Relaxed structures from a DFT study of these cases:
- a single Rh adatom on Mo(110)
- a 2-atom Rh cluster on Mo(110)
- a 3-atom Rh cluster on Mo(110)
- a 4-atom Rh cluster on Mo(110)
- a 5-atom Rh cluster on Mo(110)
- a 6-atom Rh cluster on Mo(110)

They can include metastable forms and reference structures, such as a clean host or a free molecule. Learned potentials proposed many of the starting structures, and made any amorphous part.

A slab (Mo96Rh3), relaxed in PBEsol with the first 48 atoms held:
99
Lattice="10.8412 -7.6659 0 7.2275 10.2212 0 0 0 25.0901" pbc="T T F"
Mo 7.227 -5.111 1.991
Mo 9.938 -5.111 1.991
Mo 3.614 -2.555 1.991
Mo 6.324 -2.555 1.991
Mo 9.034 -2.555 1.991
Mo 11.745 -2.555 1.991
Mo 0 0 1.991
Mo 2.71 0 1.991
Mo 5.42 0 1.991
Mo 8.13 0 1.991
Mo 10.841 0 1.991
Mo 13.552 0 1.991
Mo 1.807 2.555 1.991
Mo 4.517 2.555 1.991
Mo 7.227 2.555 1.991
Mo 9.937 2.555 1.991
Mo 12.649 2.555 1.991
Mo 15.359 2.555 1.991
Mo 3.614 5.111 1.991
Mo 6.324 5.111 1.991
Mo 9.035 5.111 1.991
Mo 11.745 5.111 1.991
Mo 5.42 7.666 1.991
Mo 8.13 7.666 1.991
Mo 9.034 -6.388 4.205
Mo 5.42 -3.833 4.205
Mo 8.13 -3.833 4.205
Mo 10.841 -3.833 4.205
Mo 1.807 -1.277 4.205
Mo 4.517 -1.277 4.205
Mo 7.227 -1.278 4.205
Mo 9.938 -1.278 4.205
Mo 12.649 -1.277 4.205
Mo 0.903 1.277 4.205
Mo 3.614 1.277 4.205
Mo 6.324 1.277 4.205
Mo 9.034 1.277 4.205
Mo 11.745 1.277 4.205
Mo 14.455 1.277 4.205
Mo 2.71 3.833 4.205
Mo 5.42 3.833 4.205
Mo 8.13 3.833 4.205
Mo 10.841 3.833 4.205
Mo 13.552 3.833 4.205
Mo 4.517 6.388 4.205
Mo 7.227 6.388 4.205
Mo 9.938 6.388 4.205
Mo 6.324 8.944 4.205
Mo 9.944 -5.115 6.449
Mo 12.654 -5.084 6.394
Mo 6.326 -2.566 6.435
Mo 9.039 -2.565 6.426
Mo 3.601 -2.541 6.44
Mo 11.748 -2.53 6.391
Mo 2.709 0.024 6.4
Mo 5.419 -0.005 6.428
Mo 8.131 -0.012 6.417
Mo 10.838 0.012 6.415
Mo 13.551 0.003 6.418
Mo 7.23 2.543 6.415
Mo 15.36 2.531 6.4
Mo 4.517 2.552 6.417
Mo 9.937 2.567 6.417
Mo 12.65 2.56 6.428
Mo 3.614 5.111 6.415
Mo 6.32 5.085 6.391
Mo 9.03 5.12 6.426
Mo 11.743 5.121 6.435
Mo 14.467 5.096 6.44
Mo 5.415 7.639 6.394
Mo 8.125 7.67 6.449
Mo 0 0 6.459
Mo 5.421 -3.833 8.547
Mo 13.562 -3.805 8.525
Mo 7.239 -1.306 8.538
Mo 12.638 -1.249 8.525
Mo 3.612 1.301 8.533
Mo 6.332 1.263 8.541
Mo 9.034 1.278 8.537
Mo 11.737 1.292 8.541
Mo 14.457 1.254 8.533
Mo 5.432 3.805 8.525
Mo 10.83 3.862 8.537
Mo 4.507 6.361 8.526
Mo 11.799 -6.251 8.612
Mo 8.169 -3.885 8.613
Mo 10.883 -3.711 8.584
Mo 4.495 -1.265 8.551
Mo 9.931 -1.258 8.552
Mo 1.821 -1.146 8.639
Mo 16.247 3.701 8.639
Mo 8.138 3.814 8.552
Mo 13.574 3.82 8.551
Mo 7.186 6.267 8.583
Mo 9.9 6.441 8.613
Mo 6.27 8.807 8.611
Rh 9.988 -5.05 10.378
Rh 0 0 10.388
Rh 8.079 7.606 10.378

A slab (Mo96Rh4), relaxed in r2SCAN+rVV10 with the first 48 atoms held:
100
Lattice="10.8887 -7.6995 0 7.2591 10.266 0 0 0 25.2" pbc="T T F"
Mo 7.259 -5.133 2
Mo 9.981 -5.133 2
Mo 3.63 -2.566 2
Mo 6.352 -2.566 2
Mo 9.074 -2.566 2
Mo 11.796 -2.566 2
Mo 0 0 2
Mo 2.722 0 2
Mo 5.444 0 2
Mo 8.166 0 2
Mo 10.889 0 2
Mo 13.611 0 2
Mo 1.815 2.566 2
Mo 4.537 2.566 2
Mo 7.259 2.566 2
Mo 9.981 2.566 2
Mo 12.704 2.566 2
Mo 15.426 2.566 2
Mo 3.63 5.133 2
Mo 6.352 5.133 2
Mo 9.074 5.133 2
Mo 11.796 5.133 2
Mo 5.444 7.7 2
Mo 8.166 7.7 2
Mo 9.074 -6.416 4.223
Mo 5.444 -3.85 4.223
Mo 8.166 -3.85 4.223
Mo 10.889 -3.85 4.223
Mo 1.815 -1.283 4.223
Mo 4.537 -1.283 4.223
Mo 7.259 -1.283 4.223
Mo 9.981 -1.283 4.223
Mo 12.704 -1.283 4.223
Mo 0.907 1.283 4.223
Mo 3.63 1.283 4.223
Mo 6.352 1.283 4.223
Mo 9.074 1.283 4.223
Mo 11.796 1.283 4.223
Mo 14.518 1.283 4.223
Mo 2.722 3.85 4.223
Mo 5.444 3.85 4.223
Mo 8.166 3.85 4.223
Mo 10.889 3.85 4.223
Mo 13.611 3.85 4.223
Mo 4.537 6.416 4.223
Mo 7.259 6.416 4.223
Mo 9.981 6.416 4.223
Mo 6.352 8.983 4.223
Mo 9.983 -5.164 6.44
Mo 14.519 -2.537 6.426
Mo 5.443 0.031 6.44
Mo 13.62 0.03 6.421
Mo 4.538 2.597 6.428
Mo 9.984 2.55 6.45
Mo 12.7 2.583 6.45
Mo 6.349 5.131 6.447
Mo 9.065 5.103 6.421
Mo 5.446 7.702 6.447
Mo 8.166 7.67 6.425
Mo 7.258 10.235 6.428
Mo 7.252 -5.124 6.464
Mo 3.627 -2.56 6.471
Mo 6.348 -2.551 6.467
Mo 9.077 -2.582 6.467
Mo 11.798 -2.572 6.47
Mo 2.72 0.005 6.482
Mo 8.174 -0.009 6.464
Mo 10.898 -0.013 6.455
Mo 1.816 2.562 6.482
Mo 7.258 2.562 6.457
Mo 15.427 2.571 6.456
Mo 11.787 5.146 6.455
Mo 8.166 -3.854 8.592
Mo 7.259 -1.279 8.593
Mo 12.74 -1.187 8.628
Mo 15.423 -1.249 8.57
Mo 6.338 1.301 8.576
Mo 9.089 1.256 8.584
Mo 11.807 1.287 8.593
Mo 14.51 1.306 8.574
Mo 8.175 3.827 8.574
Mo 10.877 3.845 8.593
Mo 16.346 3.831 8.576
Mo 5.433 3.878 8.572
Mo 13.595 3.877 8.584
Mo 9.944 6.32 8.628
Mo 7.262 6.381 8.57
Mo 6.363 8.955 8.572
Mo 10.869 -3.95 8.674
Mo 5.411 -3.794 8.655
Mo 13.649 -3.726 8.651
Mo 10.015 -1.339 8.655
Mo 4.556 -1.183 8.674
Mo 0.878 1.149 8.675
Mo 3.658 1.418 8.675
Mo 9.036 8.858 8.651
Rh 12.684 -5.117 10.449
Rh 2.741 -0.016 10.448
Rh 11.803 -2.473 10.451
Rh 10.883 7.606 10.451

A slab (Mo96Rh4, net moment 0.6 μB), relaxed in r2SCAN+rVV10 with the first 48 atoms held:
100
Lattice="10.8887 -7.6995 0 7.2591 10.266 0 0 0 25.2" pbc="T T F"
Mo 7.259 -5.133 2
Mo 9.981 -5.133 2
Mo 3.63 -2.566 2
Mo 6.352 -2.566 2
Mo 9.074 -2.566 2
Mo 11.796 -2.566 2
Mo 0 0 2
Mo 2.722 0 2
Mo 5.444 0 2
Mo 8.166 0 2
Mo 10.889 0 2
Mo 13.611 0 2
Mo 1.815 2.566 2
Mo 4.537 2.566 2
Mo 7.259 2.566 2
Mo 9.981 2.566 2
Mo 12.704 2.566 2
Mo 15.426 2.566 2
Mo 3.63 5.133 2
Mo 6.352 5.133 2
Mo 9.074 5.133 2
Mo 11.796 5.133 2
Mo 5.444 7.7 2
Mo 8.166 7.7 2
Mo 9.074 -6.416 4.223
Mo 5.444 -3.85 4.223
Mo 8.166 -3.85 4.223
Mo 10.889 -3.85 4.223
Mo 1.815 -1.283 4.223
Mo 4.537 -1.283 4.223
Mo 7.259 -1.283 4.223
Mo 9.981 -1.283 4.223
Mo 12.704 -1.283 4.223
Mo 0.907 1.283 4.223
Mo 3.63 1.283 4.223
Mo 6.352 1.283 4.223
Mo 9.074 1.283 4.223
Mo 11.796 1.283 4.223
Mo 14.518 1.283 4.223
Mo 2.722 3.85 4.223
Mo 5.444 3.85 4.223
Mo 8.166 3.85 4.223
Mo 10.889 3.85 4.223
Mo 13.611 3.85 4.223
Mo 4.537 6.416 4.223
Mo 7.259 6.416 4.223
Mo 9.981 6.416 4.223
Mo 6.352 8.983 4.223
Mo 7.267 -5.116 6.43
Mo 9.99 -5.139 6.447
Mo 9.06 -2.58 6.43
Mo 11.785 -2.587 6.427
Mo 2.726 -0.003 6.444
Mo 10.879 -0.021 6.44
Mo 12.72 2.583 6.44
Mo 15.441 2.583 6.427
Mo 6.338 -2.557 6.452
Mo 14.509 -2.554 6.462
Mo 0.008 -0.007 6.452
Mo 5.449 0.007 6.452
Mo 8.164 -0.002 6.456
Mo 13.6 0.008 6.485
Mo 16.318 0.005 6.462
Mo 1.824 2.562 6.451
Mo 4.542 2.575 6.457
Mo 7.272 2.565 6.463
Mo 9.987 2.562 6.461
Mo 6.342 5.14 6.476
Mo 9.079 5.122 6.463
Mo 11.797 5.136 6.455
Mo 8.16 7.692 6.457
Mo 10.884 7.693 6.452
Mo 8.161 -3.846 8.547
Mo 9.111 -6.41 8.574
Mo 10.895 -3.886 8.574
Mo 5.432 -3.834 8.602
Mo 9.897 -1.383 8.578
Mo 4.52 -1.272 8.58
Mo 7.24 -1.277 8.602
Mo 0.931 1.267 8.592
Mo 3.642 1.281 8.579
Mo 6.358 1.292 8.586
Mo 2.722 3.848 8.593
Mo 8.202 3.824 8.594
Mo 5.433 3.87 8.585
Mo 13.677 3.962 8.578
Mo 7.237 6.42 8.585
Mo 9.975 6.407 8.586
Mo 6.353 8.984 8.594
Mo 9.08 8.972 8.579
Mo 12.648 -1.383 8.671
Mo 15.343 -1.224 8.671
Mo 9.102 1.273 8.676
Mo 11.787 1.289 8.683
Mo 14.594 1.369 8.67
Mo 10.907 3.827 8.676
Rh 10.655 -0.067 10.445
Rh 12.684 2.812 10.445
Rh 13.388 0.159 10.452
Rh 11.802 1.28 12.149

A slab (Mo96Rh4), relaxed in RPBE with the first 48 atoms held:
100
Lattice="10.9981 -7.7769 0 7.3321 10.3691 0 0 0 25.4533" pbc="T T F"
Mo 7.332 -5.185 2.02
Mo 10.081 -5.185 2.02
Mo 3.667 -2.592 2.02
Mo 6.416 -2.592 2.02
Mo 9.165 -2.592 2.02
Mo 11.915 -2.592 2.02
Mo 0 0 2.02
Mo 2.749 0 2.02
Mo 5.499 0 2.02
Mo 8.248 0 2.02
Mo 10.998 0 2.02
Mo 13.748 0 2.02
Mo 1.833 2.592 2.02
Mo 4.583 2.592 2.02
Mo 7.332 2.592 2.02
Mo 10.081 2.592 2.02
Mo 12.832 2.592 2.02
Mo 15.581 2.592 2.02
Mo 3.667 5.185 2.02
Mo 6.416 5.185 2.02
Mo 9.165 5.185 2.02
Mo 11.915 5.185 2.02
Mo 5.499 7.777 2.02
Mo 8.248 7.777 2.02
Mo 9.165 -6.481 4.265
Mo 5.499 -3.889 4.265
Mo 8.248 -3.889 4.265
Mo 10.998 -3.889 4.265
Mo 1.833 -1.296 4.265
Mo 4.583 -1.296 4.265
Mo 7.332 -1.296 4.265
Mo 10.081 -1.296 4.265
Mo 12.832 -1.296 4.265
Mo 0.916 1.296 4.265
Mo 3.667 1.296 4.265
Mo 6.416 1.296 4.265
Mo 9.165 1.296 4.265
Mo 11.915 1.296 4.265
Mo 14.664 1.296 4.265
Mo 2.749 3.889 4.265
Mo 5.499 3.889 4.265
Mo 8.248 3.889 4.265
Mo 10.998 3.889 4.265
Mo 13.748 3.889 4.265
Mo 4.583 6.48 4.265
Mo 7.332 6.48 4.265
Mo 10.081 6.48 4.265
Mo 6.416 9.073 4.265
Mo 7.324 -5.174 6.53
Mo 10.086 -5.217 6.504
Mo 3.663 -2.587 6.545
Mo 6.41 -2.575 6.536
Mo 9.171 -2.61 6.536
Mo 11.917 -2.598 6.545
Mo 14.664 -2.56 6.486
Mo 5.494 0.033 6.504
Mo 8.257 -0.011 6.53
Mo 11.007 -0.014 6.521
Mo 13.758 0.033 6.479
Mo 4.578 2.627 6.492
Mo 7.329 2.587 6.52
Mo 10.083 2.574 6.514
Mo 12.829 2.611 6.514
Mo 15.583 2.598 6.521
Mo 6.412 5.181 6.51
Mo 9.155 5.152 6.479
Mo 11.905 5.198 6.521
Mo 8.249 7.744 6.486
Mo 5.503 7.78 6.51
Mo 7.337 10.335 6.492
Mo 2.75 0.004 6.56
Mo 1.833 2.588 6.56
Mo 15.573 -1.262 8.642
Mo 6.395 1.316 8.649
Mo 14.659 1.32 8.648
Mo 5.481 3.917 8.647
Mo 8.254 3.864 8.648
Mo 16.517 3.869 8.649
Mo 7.34 6.447 8.642
Mo 6.434 9.044 8.647
Mo 8.251 -3.894 8.672
Mo 5.469 -3.83 8.738
Mo 13.783 -3.758 8.742
Mo 10.112 -1.354 8.737
Mo 7.329 -1.29 8.672
Mo 12.873 -1.195 8.712
Mo 9.18 1.267 8.662
Mo 11.927 1.3 8.67
Mo 10.985 3.885 8.67
Mo 13.732 3.918 8.662
Mo 10.04 6.38 8.712
Mo 9.13 8.943 8.743
Mo 10.981 -3.995 8.768
Mo 4.6 -1.19 8.769
Mo 0.892 1.159 8.767
Mo 3.691 1.433 8.767
Rh 12.805 -5.157 10.572
Rh 11.891 -2.46 10.571
Rh 2.776 -0.026 10.572
Rh 11.021 7.646 10.571

A slab (Mo96Rh4), relaxed in PBEsol with the first 48 atoms held:
100
Lattice="10.8412 -7.6659 0 7.2275 10.2212 0 0 0 25.0901" pbc="T T F"
Mo 7.227 -5.111 1.991
Mo 9.938 -5.111 1.991
Mo 3.614 -2.555 1.991
Mo 6.324 -2.555 1.991
Mo 9.034 -2.555 1.991
Mo 11.745 -2.555 1.991
Mo 0 0 1.991
Mo 2.71 0 1.991
Mo 5.42 0 1.991
Mo 8.13 0 1.991
Mo 10.841 0 1.991
Mo 13.552 0 1.991
Mo 1.807 2.555 1.991
Mo 4.517 2.555 1.991
Mo 7.227 2.555 1.991
Mo 9.937 2.555 1.991
Mo 12.649 2.555 1.991
Mo 15.359 2.555 1.991
Mo 3.614 5.111 1.991
Mo 6.324 5.111 1.991
Mo 9.035 5.111 1.991
Mo 11.745 5.111 1.991
Mo 5.42 7.666 1.991
Mo 8.13 7.666 1.991
Mo 9.034 -6.388 4.205
Mo 5.42 -3.833 4.205
Mo 8.13 -3.833 4.205
Mo 10.841 -3.833 4.205
Mo 1.807 -1.277 4.205
Mo 4.517 -1.277 4.205
Mo 7.227 -1.278 4.205
Mo 9.938 -1.278 4.205
Mo 12.649 -1.277 4.205
Mo 0.903 1.277 4.205
Mo 3.614 1.277 4.205
Mo 6.324 1.277 4.205
Mo 9.034 1.277 4.205
Mo 11.745 1.277 4.205
Mo 14.455 1.277 4.205
Mo 2.71 3.833 4.205
Mo 5.42 3.833 4.205
Mo 8.13 3.833 4.205
Mo 10.841 3.833 4.205
Mo 13.552 3.833 4.205
Mo 4.517 6.388 4.205
Mo 7.227 6.388 4.205
Mo 9.938 6.388 4.205
Mo 6.324 8.944 4.205
Mo 7.22 -5.1 6.435
Mo 9.94 -5.139 6.409
Mo 9.039 -2.572 6.439
Mo 11.747 -2.561 6.448
Mo 3.612 -2.55 6.448
Mo 6.319 -2.539 6.439
Mo 14.456 -2.527 6.392
Mo 5.418 0.029 6.409
Mo 8.139 -0.011 6.435
Mo 10.848 -0.012 6.422
Mo 13.559 0.029 6.388
Mo 7.225 2.55 6.424
Mo 9.939 2.538 6.416
Mo 4.514 2.586 6.399
Mo 12.647 2.573 6.416
Mo 15.361 2.561 6.425
Mo 6.321 5.107 6.415
Mo 9.027 5.082 6.388
Mo 11.737 5.123 6.422
Mo 8.13 7.637 6.392
Mo 5.424 7.67 6.415
Mo 7.231 10.191 6.399
Mo 2.711 0.005 6.46
Mo 1.807 2.551 6.46
Mo 15.359 -1.238 8.525
Mo 9.049 1.246 8.54
Mo 6.315 1.3 8.534
Mo 11.754 1.291 8.548
Mo 14.452 1.309 8.527
Mo 8.134 3.802 8.527
Mo 10.832 3.82 8.548
Mo 16.271 3.811 8.534
Mo 5.412 3.867 8.532
Mo 13.537 3.865 8.54
Mo 7.228 6.349 8.525
Mo 6.334 8.909 8.532
Mo 10.819 -3.96 8.635
Mo 5.382 -3.769 8.612
Mo 8.126 -3.838 8.557
Mo 13.587 -3.681 8.612
Mo 7.232 -1.273 8.556
Mo 9.977 -1.341 8.612
Mo 4.54 -1.151 8.635
Mo 12.692 -1.159 8.584
Mo 0.877 1.116 8.633
Mo 3.641 1.439 8.633
Mo 9.895 6.27 8.584
Mo 8.999 8.792 8.612
Rh 12.63 -5.098 10.387
Rh 11.757 -2.477 10.385
Rh 2.728 -0.012 10.387
Rh 10.828 7.589 10.385

A slab (Mo96Rh4), relaxed in RPBE with the first 48 atoms held:
100
Lattice="10.9981 -7.7769 0 7.3321 10.3691 0 0 0 25.4533" pbc="T T F"
Mo 7.332 -5.185 2.02
Mo 10.081 -5.185 2.02
Mo 3.667 -2.592 2.02
Mo 6.416 -2.592 2.02
Mo 9.165 -2.592 2.02
Mo 11.915 -2.592 2.02
Mo 0 0 2.02
Mo 2.749 0 2.02
Mo 5.499 0 2.02
Mo 8.248 0 2.02
Mo 10.998 0 2.02
Mo 13.748 0 2.02
Mo 1.833 2.592 2.02
Mo 4.583 2.592 2.02
Mo 7.332 2.592 2.02
Mo 10.081 2.592 2.02
Mo 12.832 2.592 2.02
Mo 15.581 2.592 2.02
Mo 3.667 5.185 2.02
Mo 6.416 5.185 2.02
Mo 9.165 5.185 2.02
Mo 11.915 5.185 2.02
Mo 5.499 7.777 2.02
Mo 8.248 7.777 2.02
Mo 9.165 -6.481 4.265
Mo 5.499 -3.889 4.265
Mo 8.248 -3.889 4.265
Mo 10.998 -3.889 4.265
Mo 1.833 -1.296 4.265
Mo 4.583 -1.296 4.265
Mo 7.332 -1.296 4.265
Mo 10.081 -1.296 4.265
Mo 12.832 -1.296 4.265
Mo 0.916 1.296 4.265
Mo 3.667 1.296 4.265
Mo 6.416 1.296 4.265
Mo 9.165 1.296 4.265
Mo 11.915 1.296 4.265
Mo 14.664 1.296 4.265
Mo 2.749 3.889 4.265
Mo 5.499 3.889 4.265
Mo 8.248 3.889 4.265
Mo 10.998 3.889 4.265
Mo 13.748 3.889 4.265
Mo 4.583 6.48 4.265
Mo 7.332 6.48 4.265
Mo 10.081 6.48 4.265
Mo 6.416 9.073 4.265
Mo 7.341 -5.167 6.495
Mo 10.09 -5.191 6.51
Mo 6.403 -2.584 6.516
Mo 9.151 -2.606 6.495
Mo 11.901 -2.612 6.491
Mo 14.653 -2.578 6.529
Mo 2.753 -0.003 6.509
Mo 5.505 0.007 6.517
Mo 8.249 -0.004 6.522
Mo 10.988 -0.024 6.507
Mo 16.48 0.006 6.529
Mo 1.842 2.587 6.516
Mo 4.588 2.602 6.522
Mo 7.346 2.591 6.527
Mo 10.091 2.586 6.527
Mo 12.85 2.61 6.507
Mo 15.595 2.611 6.491
Mo 6.405 5.192 6.54
Mo 9.171 5.172 6.527
Mo 11.918 5.185 6.521
Mo 8.241 7.769 6.522
Mo 10.993 7.769 6.517
Mo 7.34 10.362 6.516
Mo 13.735 0.009 6.553
Mo 9.2 -6.472 8.647
Mo 8.243 -3.885 8.625
Mo 11.002 -3.924 8.647
Mo 5.489 -3.873 8.678
Mo 13.744 -3.89 8.671
Mo 10 -1.39 8.671
Mo 4.566 -1.284 8.658
Mo 7.314 -1.292 8.678
Mo 15.498 -1.238 8.748
Mo 0.941 1.279 8.669
Mo 3.678 1.293 8.658
Mo 6.423 1.303 8.662
Mo 17.415 1.3 8.671
Mo 5.487 3.908 8.66
Mo 8.284 3.863 8.668
Mo 13.809 3.996 8.671
Mo 7.309 6.486 8.66
Mo 10.077 6.471 8.662
Mo 9.171 9.063 8.658
Mo 12.773 -1.396 8.754
Mo 9.193 1.287 8.756
Mo 11.912 1.299 8.778
Mo 14.739 1.384 8.754
Mo 11.015 3.865 8.756
Rh 10.752 -0.033 10.572
Rh 13.544 0.145 10.563
Rh 12.777 2.838 10.572
Rh 12.013 1.227 12.349

A slab (Mo96Rh4), relaxed in PBEsol with the first 48 atoms held:
100
Lattice="10.8412 -7.6659 0 7.2275 10.2212 0 0 0 25.0901" pbc="T T F"
Mo 7.227 -5.111 1.991
Mo 9.938 -5.111 1.991
Mo 3.614 -2.555 1.991
Mo 6.324 -2.555 1.991
Mo 9.034 -2.555 1.991
Mo 11.745 -2.555 1.991
Mo 0 0 1.991
Mo 2.71 0 1.991
Mo 5.42 0 1.991
Mo 8.13 0 1.991
Mo 10.841 0 1.991
Mo 13.552 0 1.991
Mo 1.807 2.555 1.991
Mo 4.517 2.555 1.991
Mo 7.227 2.555 1.991
Mo 9.937 2.555 1.991
Mo 12.649 2.555 1.991
Mo 15.359 2.555 1.991
Mo 3.614 5.111 1.991
Mo 6.324 5.111 1.991
Mo 9.035 5.111 1.991
Mo 11.745 5.111 1.991
Mo 5.42 7.666 1.991
Mo 8.13 7.666 1.991
Mo 9.034 -6.388 4.205
Mo 5.42 -3.833 4.205
Mo 8.13 -3.833 4.205
Mo 10.841 -3.833 4.205
Mo 1.807 -1.277 4.205
Mo 4.517 -1.277 4.205
Mo 7.227 -1.278 4.205
Mo 9.938 -1.278 4.205
Mo 12.649 -1.277 4.205
Mo 0.903 1.277 4.205
Mo 3.614 1.277 4.205
Mo 6.324 1.277 4.205
Mo 9.034 1.277 4.205
Mo 11.745 1.277 4.205
Mo 14.455 1.277 4.205
Mo 2.71 3.833 4.205
Mo 5.42 3.833 4.205
Mo 8.13 3.833 4.205
Mo 10.841 3.833 4.205
Mo 13.552 3.833 4.205
Mo 4.517 6.388 4.205
Mo 7.227 6.388 4.205
Mo 9.938 6.388 4.205
Mo 6.324 8.944 4.205
Mo 7.234 -5.094 6.399
Mo 9.947 -5.117 6.413
Mo 9.021 -2.567 6.399
Mo 11.734 -2.575 6.396
Mo 6.31 -2.546 6.42
Mo 14.446 -2.541 6.433
Mo 2.715 -0.003 6.411
Mo 5.426 0.007 6.419
Mo 8.13 -0.001 6.425
Mo 10.832 -0.021 6.412
Mo 16.246 0.004 6.433
Mo 1.817 2.551 6.419
Mo 4.523 2.565 6.424
Mo 7.241 2.555 6.43
Mo 9.945 2.55 6.433
Mo 12.665 2.571 6.412
Mo 15.374 2.572 6.396
Mo 6.313 5.118 6.443
Mo 9.039 5.098 6.43
Mo 11.745 5.112 6.425
Mo 8.124 7.658 6.424
Mo 10.836 7.658 6.419
Mo 7.235 10.213 6.419
Mo 13.541 0.008 6.458
Mo 9.075 -6.381 8.528
Mo 10.848 -3.874 8.528
Mo 8.124 -3.828 8.502
Mo 9.847 -1.381 8.537
Mo 4.501 -1.266 8.536
Mo 0.929 1.26 8.547
Mo 3.626 1.276 8.534
Mo 6.333 1.285 8.539
Mo 8.165 3.809 8.547
Mo 5.409 3.854 8.538
Mo 13.619 3.953 8.537
Mo 7.203 6.392 8.538
Mo 9.934 6.377 8.539
Mo 9.039 8.933 8.534
Mo 5.406 -3.812 8.559
Mo 12.583 -1.387 8.628
Mo 7.203 -1.271 8.559
Mo 15.271 -1.216 8.629
Mo 9.06 1.263 8.635
Mo 11.745 1.278 8.639
Mo 14.537 1.376 8.628
Mo 2.711 3.825 8.55
Mo 10.863 3.813 8.636
Mo 6.332 8.946 8.551
Rh 10.617 -0.064 10.396
Rh 13.339 0.151 10.399
Rh 12.631 2.79 10.398
Rh 11.775 1.256 12.103

A slab (Mo96Rh5), relaxed in r2SCAN+rVV10 with the first 48 atoms held:
101
Lattice="10.8887 -7.6995 0 7.2591 10.266 0 0 0 25.2" pbc="T T F"
Mo 7.259 -5.133 2
Mo 9.981 -5.133 2
Mo 3.63 -2.566 2
Mo 6.352 -2.566 2
Mo 9.074 -2.566 2
Mo 11.796 -2.566 2
Mo 0 0 2
Mo 2.722 0 2
Mo 5.444 0 2
Mo 8.166 0 2
Mo 10.889 0 2
Mo 13.611 0 2
Mo 1.815 2.566 2
Mo 4.537 2.566 2
Mo 7.259 2.566 2
Mo 9.981 2.566 2
Mo 12.704 2.566 2
Mo 15.426 2.566 2
Mo 3.63 5.133 2
Mo 6.352 5.133 2
Mo 9.074 5.133 2
Mo 11.796 5.133 2
Mo 5.444 7.7 2
Mo 8.166 7.7 2
Mo 9.074 -6.416 4.223
Mo 5.444 -3.85 4.223
Mo 8.166 -3.85 4.223
Mo 10.889 -3.85 4.223
Mo 1.815 -1.283 4.223
Mo 4.537 -1.283 4.223
Mo 7.259 -1.283 4.223
Mo 9.981 -1.283 4.223
Mo 12.704 -1.283 4.223
Mo 0.907 1.283 4.223
Mo 3.63 1.283 4.223
Mo 6.352 1.283 4.223
Mo 9.074 1.283 4.223
Mo 11.796 1.283 4.223
Mo 14.518 1.283 4.223
Mo 2.722 3.85 4.223
Mo 5.444 3.85 4.223
Mo 8.166 3.85 4.223
Mo 10.889 3.85 4.223
Mo 13.611 3.85 4.223
Mo 4.537 6.416 4.223
Mo 7.259 6.416 4.223
Mo 9.981 6.416 4.223
Mo 6.352 8.983 4.223
Mo 9.981 -5.133 6.448
Mo 6.321 -2.588 6.423
Mo 9.043 -2.581 6.422
Mo 11.764 -2.572 6.427
Mo 14.485 -2.576 6.438
Mo 0.03 0.015 6.422
Mo 2.753 0.021 6.422
Mo 10.009 2.581 6.442
Mo 12.736 2.576 6.438
Mo 15.458 2.573 6.427
Mo 6.323 5.119 6.442
Mo 5.464 -0.003 6.453
Mo 8.177 -0.003 6.466
Mo 10.893 0.003 6.483
Mo 13.611 0 6.486
Mo 16.329 -0.002 6.483
Mo 1.817 2.572 6.453
Mo 4.548 2.564 6.461
Mo 7.277 2.563 6.467
Mo 9.056 5.136 6.467
Mo 11.785 5.135 6.461
Mo 14.515 5.128 6.453
Mo 8.156 7.702 6.466
Mo 10.868 7.703 6.453
Mo 9.118 -6.426 8.573
Mo 8.136 -3.865 8.569
Mo 10.844 -3.84 8.573
Mo 13.579 -3.84 8.574
Mo 7.187 -1.365 8.622
Mo 4.536 -1.283 8.602
Mo 1.886 -1.202 8.622
Mo 0.938 1.298 8.569
Mo 3.671 1.282 8.571
Mo 6.419 1.269 8.65
Mo 5.437 3.837 8.582
Mo 8.166 3.85 8.601
Mo 13.643 3.84 8.574
Mo 10.895 3.862 8.582
Mo 12.661 6.417 8.571
Mo 9.874 -1.36 8.656
Mo 15.311 -1.36 8.674
Mo 12.567 -1.34 8.678
Mo 9.172 1.335 8.672
Mo 14.654 1.34 8.676
Mo 11.911 1.36 8.673
Mo 7.161 6.364 8.672
Mo 9.914 6.429 8.65
Mo 6.457 9.06 8.655
Rh 8.065 -0.044 10.447
Rh 8.273 7.741 10.447
Rh 10.846 0.036 10.451
Rh 13.614 -0.001 10.455
Rh 5.492 7.664 10.452
